Relaxed structures: R-3m B(01-12) on P63mc ZnO(10-10)

2 cells of B(01-12) on 3 of ZnO(10-10), with [01-1-1] along [0001]; the film is strained by +3.3% and −1.0% in the plane and −0.3% along its normal. The learned potential PET-MAD placed the film on the substrate, for up to three pairs of terminations. DFT then relaxed up to 6 Å on each side of the interface, with the rest of the substrate held and the rest of the film rigid, and the same atoms of each slab alone.

The interface (B120O48Zn48), relaxed in r2SCAN+rVV10:
216
Lattice="0 5.2019 0 -9.6961 0 0 0 0 51.84" pbc="T T F"
O -8.083 3.217 6.755
O -4.851 3.217 6.755
O -1.619 3.217 6.755
Zn -8.087 5.027 7.079
Zn -4.855 5.027 7.079
Zn -1.623 5.027 7.079
Zn -6.467 2.608 7.557
Zn -3.235 2.608 7.557
Zn -0.003 2.608 7.557
O -6.471 0.644 7.684
O -3.239 0.644 7.684
O -0.007 0.644 7.684
O -6.465 3.235 9.514
O -3.233 3.235 9.514
O -0.001 3.235 9.514
Zn -6.465 5.194 9.586
Zn -3.233 5.194 9.586
Zn -0.001 5.194 9.586
Zn -8.081 2.624 10.431
Zn -4.849 2.624 10.431
Zn -1.617 2.624 10.431
O -8.081 0.644 10.463
O -4.849 0.644 10.463
O -1.617 0.644 10.463
Zn -8.08 0.002 12.317
Zn -4.848 0.002 12.317
Zn -1.616 0.002 12.317
O -8.08 3.228 12.317
O -4.848 3.228 12.317
O -1.616 3.228 12.317
O -6.464 0.627 13.25
O -3.232 0.627 13.25
O 0 0.627 13.25
Zn -6.464 2.603 13.25
Zn -3.232 2.603 13.25
Zn 0 2.603 13.25
Zn -6.464 0.002 15.116
Zn -3.232 0.002 15.116
Zn 0 0.002 15.116
O -6.464 3.228 15.116
O -3.232 3.228 15.116
O 0 3.228 15.116
O -8.08 0.627 16.049
O -4.848 0.627 16.049
O -1.616 0.627 16.049
Zn -8.08 2.603 16.049
Zn -4.848 2.603 16.049
Zn -1.616 2.603 16.049
Zn -8.08 0.002 17.915
Zn -4.848 0.002 17.915
Zn -1.616 0.002 17.915
O -8.08 3.228 17.915
O -4.848 3.228 17.915
O -1.616 3.228 17.915
O -6.464 0.627 18.848
O -3.232 0.627 18.848
O 0 0.627 18.848
Zn -6.464 2.603 18.848
Zn -3.232 2.603 18.848
Zn 0 2.603 18.848
Zn -6.464 0.002 20.714
Zn -3.232 0.002 20.714
Zn 0 0.002 20.714
O -6.464 3.228 20.714
O -3.232 3.228 20.714
O 0 3.228 20.714
O -8.08 0.627 21.647
O -4.848 0.627 21.647
O -1.616 0.627 21.647
Zn -8.08 2.603 21.647
Zn -4.848 2.603 21.647
Zn -1.616 2.603 21.647
O -7.966 3.241 23.522
O -4.933 3.246 23.503
O -1.68 3.181 23.514
Zn -8.056 5.192 23.461
Zn -4.794 5.201 23.511
Zn -1.672 5.164 23.534
Zn -9.644 2.554 24.235
O -6.448 0.762 24.327
O -9.69 0.6 24.36
Zn -3.333 2.504 24.382
O -3.233 0.527 24.617
Zn -6.426 2.717 24.695
O -9.62 3.233 26.026
Zn -6.558 0.097 26.057
O -3.733 3.116 26.145
Zn -9.552 5.124 26.183
Zn -3.423 5.04 26.557
Zn -1.721 2.744 26.725
O -6.718 3.419 26.688
O -8.001 0.69 27.295
O -5.26 0.657 27.365
O -0.713 1.081 27.472
Zn -8.865 2.447 27.659
Zn -3.969 2.117 27.868
B -6.664 3.711 28.105
B -1.936 3.962 28.31
B -7.553 0.069 28.511
B -5.798 0.053 28.544
B -1.098 0.288 28.602
B -2.832 0.243 28.668
B -5.218 3.721 29.246
B -8.19 3.765 29.21
B -0.428 3.911 29.279
B -3.37 3.868 29.364
B -6.704 2.725 29.631
B -1.889 2.891 29.747
B -6.709 1.021 29.752
B -1.919 1.174 29.86
B -8.164 0.043 30.206
B -5.292 0.027 30.254
B -0.439 0.168 30.3
B -3.346 0.136 30.362
B -7.597 3.651 30.887
B -5.868 3.655 30.906
B -2.73 3.752 31.013
B -1.009 3.77 30.975
B -6.74 0.02 31.249
B -1.88 0.112 31.344
B -4.299 1.144 31.735
B -9.173 1.155 31.727
B -8.291 2.692 32.077
B -5.174 2.69 32.086
B -3.434 2.711 32.112
B -0.325 2.721 32.096
B -7.723 1.107 32.736
B -5.744 1.11 32.745
B -2.871 1.128 32.772
B -0.9 1.13 32.766
B -9.158 0.104 33.214
B -4.309 0.104 33.214
B -9.156 3.595 33.331
B -4.308 3.595 33.331
B -7.725 2.576 33.79
B -5.741 2.579 33.787
B -2.877 2.576 33.79
B -0.892 2.579 33.787
B -8.295 0.995 34.455
B -5.171 0.99 34.46
B -3.447 0.995 34.455
B -0.323 0.99 34.46
B -9.158 2.546 34.821
B -4.31 2.546 34.821
B -6.733 3.607 35.223
B -1.885 3.607 35.223
B -7.593 5.165 35.584
B -5.871 5.159 35.589
B -2.745 5.165 35.584
B -1.023 5.159 35.589
B -8.164 3.578 36.254
B -5.302 3.572 36.256
B -3.316 3.578 36.254
B -0.454 3.572 36.256
B -6.734 2.561 36.713
B -1.885 2.561 36.713
B -6.732 0.85 36.83
B -1.884 0.85 36.83
B -8.165 5.036 37.286
B -5.301 5.033 37.289
B -3.316 5.036 37.286
B -0.453 5.033 37.289
B -7.595 3.447 37.959
B -2.747 3.447 37.959
B -5.871 3.452 37.954
B -1.023 3.452 37.954
B -6.734 5.003 38.32
B -1.886 5.003 38.32
B -9.157 0.863 38.722
B -4.309 0.863 38.722
B -8.295 2.414 39.088
B -5.17 2.421 39.083
B -3.447 2.414 39.088
B -0.322 2.421 39.083
B -7.726 0.827 39.755
B -5.739 0.834 39.753
B -2.878 0.827 39.755
B -0.891 0.834 39.753
B -9.158 5.018 40.212
B -4.309 5.018 40.212
B -9.156 3.307 40.329
B -4.308 3.307 40.329
B -7.725 2.288 40.788
B -5.741 2.292 40.785
B -2.877 2.288 40.788
B -0.892 2.292 40.785
B -8.289 0.685 41.44
B -5.176 0.685 41.441
B -3.441 0.685 41.44
B -0.328 0.685 41.441
B -9.159 2.22 41.822
B -4.311 2.22 41.822
B -6.733 3.315 42.2
B -1.885 3.315 42.2
B -7.592 4.855 42.572
B -5.873 4.853 42.572
B -2.744 4.855 42.572
B -1.026 4.853 42.572
B -8.186 3.26 43.203
B -5.279 3.259 43.206
B -3.338 3.26 43.203
B -0.431 3.259 43.206
B -6.732 2.253 43.714
B -1.883 2.253 43.714
B -6.731 0.597 43.799
B -1.883 0.597 43.799
B -8.282 4.788 44.242
B -5.182 4.785 44.245
B -3.434 4.788 44.242
B -0.334 4.785 44.245
B -7.538 3.313 44.794
B -5.926 3.313 44.798
B -2.69 3.313 44.794
B -1.078 3.313 44.798
B -6.73 4.689 45.122
B -1.882 4.689 45.122

The strained slab of R-3m B(01-12) alone (B120), relaxed in r2SCAN+rVV10:
120
Lattice="0 5.2019 0 -9.6961 0 0 0 0 30.24" pbc="T T F"
B -6.745 3.852 6.742
B -1.897 3.853 6.742
B -1.1 -0.001 7.053
B -7.543 5.2 7.053
B -5.948 5.2 7.053
B -2.695 5.201 7.053
B -8.288 3.726 7.63
B -5.203 3.727 7.629
B -3.439 3.727 7.63
B -0.355 3.728 7.629
B -6.745 2.731 8.059
B -1.897 2.732 8.059
B -6.745 1.06 8.153
B -1.897 1.061 8.153
B -8.198 0.054 8.661
B -5.293 0.054 8.661
B -3.35 0.055 8.661
B -0.445 0.055 8.661
B -7.599 3.663 9.305
B -5.892 3.663 9.304
B -2.751 3.663 9.305
B -1.044 3.664 9.304
B -6.746 0.011 9.67
B -1.898 0.012 9.67
B -9.17 1.103 10.073
B -4.322 1.103 10.073
B -8.302 2.654 10.444
B -5.188 2.655 10.443
B -3.454 2.654 10.444
B -0.34 2.655 10.443
B -7.737 1.064 11.097
B -5.754 1.064 11.099
B -2.889 1.064 11.097
B -0.905 1.064 11.099
B -9.17 0.049 11.561
B -4.322 0.049 11.561
B -9.169 3.54 11.678
B -4.321 3.54 11.678
B -7.738 2.521 12.136
B -5.753 2.524 12.134
B -2.889 2.521 12.136
B -0.905 2.524 12.134
B -8.307 0.94 12.802
B -5.183 0.935 12.807
B -3.459 0.94 12.802
B -0.335 0.935 12.807
B -9.17 2.491 13.168
B -4.322 2.491 13.168
B -6.745 3.552 13.57
B -1.897 3.552 13.57
B -7.606 5.11 13.93
B -5.883 5.104 13.936
B -2.758 5.11 13.93
B -1.035 5.104 13.936
B -8.176 3.523 14.601
B -5.314 3.517 14.603
B -3.328 3.523 14.601
B -0.466 3.517 14.603
B -6.746 2.506 15.06
B -1.898 2.506 15.06
B -6.745 0.795 15.177
B -1.897 0.795 15.177
B -8.177 4.981 15.633
B -5.313 4.978 15.635
B -3.329 4.981 15.633
B -0.465 4.978 15.635
B -7.607 3.392 16.306
B -5.883 3.397 16.3
B -2.759 3.392 16.306
B -1.035 3.397 16.3
B -6.746 4.948 16.667
B -1.898 4.948 16.667
B -9.169 0.807 17.069
B -4.321 0.807 17.069
B -8.307 2.359 17.435
B -5.182 2.365 17.429
B -3.459 2.359 17.435
B -0.334 2.365 17.429
B -7.738 0.772 18.102
B -5.752 0.778 18.099
B -2.89 0.772 18.102
B -0.904 0.778 18.099
B -9.17 4.963 18.558
B -4.322 4.963 18.558
B -9.169 3.252 18.676
B -4.321 3.252 18.676
B -7.738 2.233 19.134
B -5.753 2.236 19.132
B -2.889 2.233 19.134
B -0.905 2.236 19.132
B -8.301 0.63 19.787
B -5.188 0.63 19.788
B -3.453 0.63 19.787
B -0.34 0.63 19.788
B -9.171 2.165 20.168
B -4.323 2.165 20.168
B -6.745 3.259 20.546
B -1.897 3.259 20.546
B -7.604 4.8 20.918
B -5.886 4.797 20.919
B -2.756 4.8 20.918
B -1.038 4.797 20.919
B -8.198 3.205 21.549
B -3.35 3.205 21.549
B -5.291 3.204 21.552
B -0.443 3.204 21.552
B -6.743 0.542 22.146
B -1.895 0.542 22.146
B -6.744 2.198 22.061
B -1.896 2.198 22.061
B -8.295 4.733 22.589
B -5.194 4.73 22.591
B -3.446 4.733 22.589
B -0.346 4.73 22.591
B -7.55 3.258 23.141
B -5.938 3.257 23.145
B -2.702 3.258 23.141
B -1.09 3.257 23.145
B -6.742 4.634 23.468
B -1.894 4.634 23.468
